Relaxed surfaces of Lu2Ru2O7 (Fd-3m)

Miller indices refer to the conventional cell with roughly a = 10.1 Å. A slab's termination, or an adsorbate's site, needn't be the most stable one. Unless it was free, the lattice is the bulk crystal's, which may come from another functional.

A (110) slab (16 Lu, 56 O and 16 Ru atoms, net moment 2 μB), relaxed in r2SCAN with the first 56 atoms held:
88
Lattice="7.1086 0 0 0 10.0462 0 0 0 29.9802" pbc="T T F"
O 5.07 1.256 9.943
O 5.593 3.767 9.943
O 2.024 1.256 9.958
O 1.531 3.767 9.958
Lu 0.017 0 10.204
Ru 3.562 0 10.204
Lu 3.537 5.023 10.204
Ru 7.101 5.023 10.204
O 1.531 6.279 10.451
O 5.593 6.279 10.466
O 2.024 8.79 10.451
O 5.07 8.79 10.466
O 3.554 0.885 11.982
O 0 1.256 11.982
Lu 1.777 2.512 11.964
Lu 5.331 2.512 11.999
O 3.554 3.767 11.982
O 0 4.138 11.982
O 3.554 6.65 11.982
Ru 1.777 7.535 11.989
Ru 5.331 7.535 11.974
O 0 8.419 11.982
O 1.516 6.279 13.497
O 5.578 6.279 13.512
O 2.039 8.79 13.497
O 5.085 8.79 13.512
Ru 3.546 0 13.759
Lu 7.091 0 13.759
Ru 0.008 5.023 13.759
Lu 3.572 5.023 13.759
O 2.039 1.256 14.02
O 5.085 1.256 14.005
O 1.516 3.767 14.02
O 5.578 3.767 14.005
O 0 1.627 15.536
Ru 1.777 2.512 15.528
Ru 5.331 2.512 15.544
O 3.554 3.396 15.536
O 0 5.908 15.536
O 3.554 6.279 15.536
Lu 5.331 7.535 15.519
O 0 8.79 15.536
O 3.554 9.162 15.536
Lu 1.777 7.535 15.553
O 2.024 1.256 17.067
O 5.07 1.256 17.051
O 1.531 3.767 17.067
O 5.593 3.767 17.051
Lu 0.017 0 17.313
Ru 3.562 0 17.313
Lu 3.537 5.023 17.313
Ru 7.101 5.023 17.313
O 1.531 6.279 17.559
O 5.593 6.279 17.574
O 2.024 8.79 17.559
O 5.07 8.79 17.574
O 2.007 8.762 6.451
O 5.145 8.79 6.49
Lu 7.053 0.042 6.845
Ru 3.531 9.867 6.759
O 5.016 1.243 6.936
O 2.11 1.188 6.99
O 7.102 1.574 8.435
O 7.107 6.003 8.439
O 0.006 8.825 8.448
Ru 1.844 2.438 8.462
Ru 5.258 2.436 8.464
O 3.551 3.26 8.455
O 3.558 6.327 8.486
Lu 1.759 7.433 8.519
Lu 5.352 7.439 8.504
O 3.558 9.14 8.521
O 0 1.293 19.036
Lu 1.788 2.427 19.038
Lu 5.319 2.409 19.024
O 3.573 3.782 19.036
O 0.006 4.109 19.027
O 3.561 0.958 19.07
O 3.547 6.583 19.062
Ru 5.394 7.445 19.073
Ru 1.704 7.452 19.071
O 7.103 8.278 19.069
O 1.445 6.246 20.522
O 5.613 6.245 20.543
Lu 3.527 5.028 20.661
Ru 7.096 4.81 20.774
O 1.641 3.75 21.004
O 5.506 3.764 21.035

A (110) slab with H added as an adsorbate (1 H, 16 Lu, 56 O and 16 Ru atoms, net moment 1 μB), relaxed in r2SCAN with the first 28 atoms held:
89
Lattice="7.1086 0 0 0 10.0462 0 0 0 29.9802" pbc="T T F"
O 2.007 8.762 6.448
O 5.145 8.79 6.487
Lu 7.053 0.042 6.842
Ru 3.531 9.867 6.757
O 5.016 1.243 6.933
O 2.11 1.188 6.988
O 7.102 1.574 8.432
O 7.107 6.003 8.436
O 0.006 8.825 8.445
Ru 1.844 2.438 8.459
Ru 5.258 2.436 8.461
O 3.551 3.26 8.453
O 3.558 6.327 8.484
Lu 1.759 7.433 8.516
Lu 5.352 7.439 8.501
O 3.558 9.14 8.519
O 5.07 1.256 9.94
O 5.593 3.767 9.94
O 2.024 1.256 9.955
O 1.531 3.767 9.955
Lu 0.017 0 10.202
Ru 3.562 0 10.202
Lu 3.537 5.023 10.202
Ru 7.101 5.023 10.202
O 1.531 6.279 10.448
O 2.024 8.79 10.448
O 5.593 6.279 10.463
O 5.07 8.79 10.463
O 3.525 0.825 12
O 0 1.249 11.994
Lu 1.763 2.53 11.993
Lu 5.349 2.54 12.026
O 3.553 3.747 11.987
O 7.099 4.116 11.968
O 3.561 6.656 11.97
Ru 1.773 7.54 11.985
Ru 5.336 7.542 11.958
O 0.001 8.421 11.992
O 1.519 6.24 13.42
O 5.578 6.282 13.49
O 5.096 8.799 13.529
O 2.037 8.777 13.559
Ru 0.012 5.031 13.731
Lu 3.527 5.046 13.729
Lu 7.1 0.026 13.814
Ru 3.551 10.044 13.802
O 2.042 1.254 14.031
O 5.073 1.263 13.987
O 1.516 3.764 14.002
O 5.571 3.783 13.997
Lu 5.365 7.536 15.392
O 7.096 1.668 15.483
Ru 1.764 2.507 15.527
Ru 5.329 2.512 15.521
O 3.544 3.392 15.525
O 0.028 5.958 15.463
O 3.545 6.335 15.477
Lu 1.863 7.719 15.647
O 7.091 8.842 15.65
O 3.607 9.194 15.669
O 1.984 1.248 17.04
O 5.106 1.241 17.047
O 1.51 3.806 17.045
O 5.6 3.808 16.988
Ru 0.007 5.094 17.215
Lu 3.55 5.051 17.226
Lu 0.027 -0.001 17.541
Ru 3.535 0.074 17.535
O 1.532 6.335 17.481
O 5.572 6.342 17.471
O 2.039 8.807 17.775
O 5.008 8.927 17.988
Lu 5.327 2.528 18.908
Lu 1.748 2.626 19.04
O 3.612 3.858 19.005
O 7.044 4.261 18.996
O 3.544 6.534 19.007
O 3.507 1.129 19.144
O 0.006 1.415 19.12
Ru 1.599 7.338 19.141
Ru 5.408 7.413 19.086
O 7.098 8.3 19.062
Lu 3.536 5.147 20.636
Ru 0.149 5.341 20.556
O 5.604 6.446 20.726
O 1.647 4.018 20.865
O 1.7 6.525 20.858
O 5.513 3.861 21.026
H 5.811 3.37 21.8

A (110) slab with H added as an adsorbate (1 H, 16 Lu, 56 O and 16 Ru atoms, net moment 3 μB), relaxed in r2SCAN with the first 28 atoms held:
89
Lattice="7.1086 0 0 0 10.0462 0 0 0 29.9802" pbc="T T F"
O 2.007 8.762 6.448
O 5.145 8.79 6.487
Lu 7.053 0.042 6.842
Ru 3.531 9.867 6.757
O 5.016 1.243 6.933
O 2.11 1.188 6.988
O 7.102 1.574 8.432
O 7.107 6.003 8.436
O 0.006 8.825 8.445
Ru 1.844 2.438 8.459
Ru 5.258 2.436 8.461
O 3.551 3.26 8.453
O 3.558 6.327 8.484
Lu 1.759 7.433 8.516
Lu 5.352 7.439 8.501
O 3.558 9.14 8.519
O 5.07 1.256 9.94
O 5.593 3.767 9.94
O 2.024 1.256 9.955
O 1.531 3.767 9.955
Lu 0.017 0 10.202
Ru 3.562 0 10.202
Lu 3.537 5.023 10.202
Ru 7.101 5.023 10.202
O 1.531 6.279 10.448
O 2.024 8.79 10.448
O 5.593 6.279 10.463
O 5.07 8.79 10.463
O 3.536 0.839 11.981
O 0.003 1.264 11.977
Lu 1.76 2.549 11.998
Lu 5.354 2.553 12.007
O 3.555 3.758 11.993
O 0.002 4.15 11.981
O 3.558 6.653 11.984
Ru 1.774 7.542 11.981
Ru 5.336 7.54 11.969
O 7.107 8.423 11.985
O 1.518 6.289 13.498
O 5.581 6.297 13.524
O 2.036 8.792 13.521
O 5.085 8.795 13.532
Lu 3.556 5.053 13.738
Ru 3.546 0.003 13.765
Lu 7.102 0.026 13.789
Ru 0.011 5.045 13.772
O 2.046 1.27 13.997
O 5.084 1.263 13.955
O 1.518 3.782 14.015
O 5.574 3.789 13.985
O 0.003 1.68 15.446
Ru 1.771 2.506 15.52
Ru 5.343 2.502 15.481
O 3.554 3.376 15.508
O 0.015 5.92 15.542
O 3.55 6.305 15.527
Lu 1.799 7.605 15.55
Lu 5.333 7.575 15.478
O 0.003 8.823 15.586
O 3.55 9.18 15.596
O 1.995 1.198 17.015
O 5.131 1.184 16.971
O 5.577 3.771 16.983
O 1.541 3.761 17.069
Lu 3.552 4.978 17.233
Ru 7.099 5.053 17.332
Ru 3.551 0.01 17.415
Lu 0.07 9.922 17.535
O 1.467 6.286 17.573
O 5.568 6.272 17.57
O 5.1 8.789 17.635
O 2.018 8.754 17.669
Lu 5.357 2.428 18.774
Lu 1.821 2.483 18.97
O 3.674 3.813 19.049
O 3.496 6.554 18.981
Ru 5.259 7.496 19.044
O 3.584 1.019 19.065
O 0.032 1.328 19.078
O 7.064 4.091 19.061
Ru 1.649 7.39 19.13
O 7.043 8.252 19.214
O 1.407 6.191 20.65
Lu 3.523 5.13 20.673
Ru 0.197 4.645 20.905
O 1.841 3.668 20.999
O 4.921 7.06 20.976
O 5.529 4.37 21.294
H 5.692 7.152 21.546

A (110) slab with H added as an adsorbate (1 H, 16 Lu, 56 O and 16 Ru atoms, net moment 3 μB), relaxed in r2SCAN with the first 28 atoms held:
89
Lattice="7.1086 0 0 0 10.0462 0 0 0 29.9802" pbc="T T F"
O 2.007 8.762 6.448
O 5.145 8.79 6.487
Lu 7.053 0.042 6.842
Ru 3.531 9.867 6.757
O 5.016 1.243 6.933
O 2.11 1.188 6.988
O 7.102 1.574 8.432
O 7.107 6.003 8.436
O 0.006 8.825 8.445
Ru 1.844 2.438 8.459
Ru 5.258 2.436 8.461
O 3.551 3.26 8.453
O 3.558 6.327 8.484
Lu 1.759 7.433 8.516
Lu 5.352 7.439 8.501
O 3.558 9.14 8.519
O 5.07 1.256 9.94
O 5.593 3.767 9.94
O 2.024 1.256 9.955
O 1.531 3.767 9.955
Lu 0.017 0 10.202
Ru 3.562 0 10.202
Lu 3.537 5.023 10.202
Ru 7.101 5.023 10.202
O 1.531 6.279 10.448
O 2.024 8.79 10.448
O 5.593 6.279 10.463
O 5.07 8.79 10.463
O 3.541 0.848 11.982
O 0.001 1.261 11.982
Lu 1.758 2.548 11.997
Lu 5.353 2.548 12.023
O 3.556 3.757 11.996
O 7.105 4.136 11.977
O 3.559 6.653 11.971
Ru 1.777 7.541 11.978
Ru 5.335 7.539 11.97
O 0 8.425 11.996
O 1.526 6.271 13.476
O 5.573 6.282 13.509
O 2.049 8.784 13.521
O 5.08 8.791 13.535
Lu 3.569 5.055 13.734
Ru 3.549 0.011 13.766
Lu 7.095 0.02 13.79
Ru 0.007 5.039 13.76
O 2.032 1.254 14.015
O 5.091 1.256 13.989
O 1.496 3.757 14.017
O 5.595 3.768 14.011
Ru 1.769 2.502 15.531
Ru 5.332 2.495 15.539
O 3.552 3.389 15.489
O 0.023 5.95 15.506
O 3.549 6.315 15.507
Lu 1.786 7.598 15.529
Lu 5.327 7.587 15.511
O 7.102 1.632 15.562
O 7.108 8.825 15.579
O 3.562 9.187 15.585
O 1.527 3.783 17.023
O 5.578 3.774 17.016
O 2.062 1.25 17.089
O 5.015 1.258 17.074
Lu 3.549 4.98 17.208
Ru 7.105 5.081 17.273
Ru 3.558 10.033 17.356
O 1.52 6.3 17.531
O 5.561 6.254 17.54
Lu 0.015 9.968 17.503
O 2.024 8.778 17.626
O 5.082 8.776 17.649
Lu 1.703 2.574 19.006
Lu 5.406 2.58 19
O 3.558 3.759 18.968
O 0.001 4.144 18.989
O 7.102 1.321 19.084
O 3.542 6.527 19.055
Ru 1.715 7.386 19.096
Ru 5.393 7.386 19.098
O 0.002 8.238 19.112
O 3.561 0.973 19.292
H 3.582 0.316 19.994
Lu 3.529 4.977 20.638
O 1.433 6.217 20.591
O 5.602 6.237 20.595
Ru 7.106 4.834 20.784
O 1.655 3.71 20.961
O 5.471 3.74 20.975
